Relaxed surfaces of SrGa4 (I4/mmm)

Miller indices refer to the conventional cell with roughly a = 4.4 Å, c = 10.7 Å. A slab's termination, or an adsorbate's site, needn't be the most stable one. Unless it was free, the lattice is the bulk crystal's, which may come from another functional.

A (112) slab (12 Ga and 3 Sr atoms), relaxed in RPBE:
15
Lattice="6.322 0 0 0 6.4675 0 0 0 22.275" pbc="T T F"
Ga 3.18 0 7.837
Ga 1.332 1.857 8.233
Ga 1.332 4.61 8.233
Sr 4.499 3.234 8.34
Ga 5.774 0 8.622
Ga 1.803 3.234 10.614
Sr 3.014 0 11.138
Ga 6.175 1.451 11.138
Ga 6.175 5.017 11.138
Ga 4.225 3.234 11.661
Ga 0.254 0 13.653
Sr 1.528 3.234 13.935
Ga 4.696 1.857 14.042
Ga 4.696 4.61 14.042
Ga 2.848 0 14.438

A (112) slab with H added as an adsorbate (12 Ga, 1 H and 3 Sr atoms), relaxed in RPBE with the first 9 atoms held:
16
Lattice="6.322 0 0 0 6.4675 0 0 0 22.275" pbc="T T F"
Ga 3.18 0 6.587
Ga 1.332 1.857 6.983
Ga 1.332 4.61 6.983
Sr 4.499 3.234 7.09
Ga 5.774 0 7.372
Ga 1.803 3.234 9.364
Sr 3.014 0 9.888
Ga 6.175 1.451 9.888
Ga 6.175 5.017 9.888
Ga 4.256 3.234 10.345
Ga 0.318 0 12.317
Ga 4.76 1.881 12.693
Sr 1.561 3.233 12.67
Ga 4.76 4.587 12.692
Ga 2.939 -0.001 13.206
H 2.698 0 14.792

A (112) slab with H added as an adsorbate (12 Ga, 1 H and 3 Sr atoms), relaxed in RPBE with the first 9 atoms held:
16
Lattice="6.322 0 0 0 6.4675 0 0 0 22.275" pbc="T T F"
Ga 3.18 0 6.587
Ga 1.332 1.857 6.983
Ga 1.332 4.61 6.983
Sr 4.499 3.234 7.09
Ga 5.774 0 7.372
Ga 1.803 3.234 9.364
Sr 3.014 0 9.888
Ga 6.175 1.451 9.888
Ga 6.175 5.017 9.888
Ga 4.23 3.234 10.427
Ga 0.421 0 12.319
Ga 4.671 1.675 12.643
Ga 4.67 4.792 12.644
Sr 1.49 3.234 12.684
H 5.299 3.234 13.49
Ga 2.794 0 13.627

A (112) slab (12 Ga and 3 Sr atoms), relaxed in RPBE with the first 9 atoms held:
15
Lattice="6.322 0 0 0 6.4675 0 0 0 22.275" pbc="T T F"
Ga 3.18 0 6.587
Ga 1.332 1.857 6.983
Ga 1.332 4.61 6.983
Sr 4.499 3.234 7.09
Ga 5.774 0 7.372
Ga 1.803 3.234 9.364
Sr 3.014 0 9.888
Ga 6.175 1.451 9.888
Ga 6.175 5.017 9.888
Ga 4.233 3.232 10.426
Ga 0.18 0.013 12.405
Sr 1.467 3.247 12.674
Ga 4.634 1.888 12.845
Ga 4.634 4.612 12.821
Ga 2.795 0.014 13.182
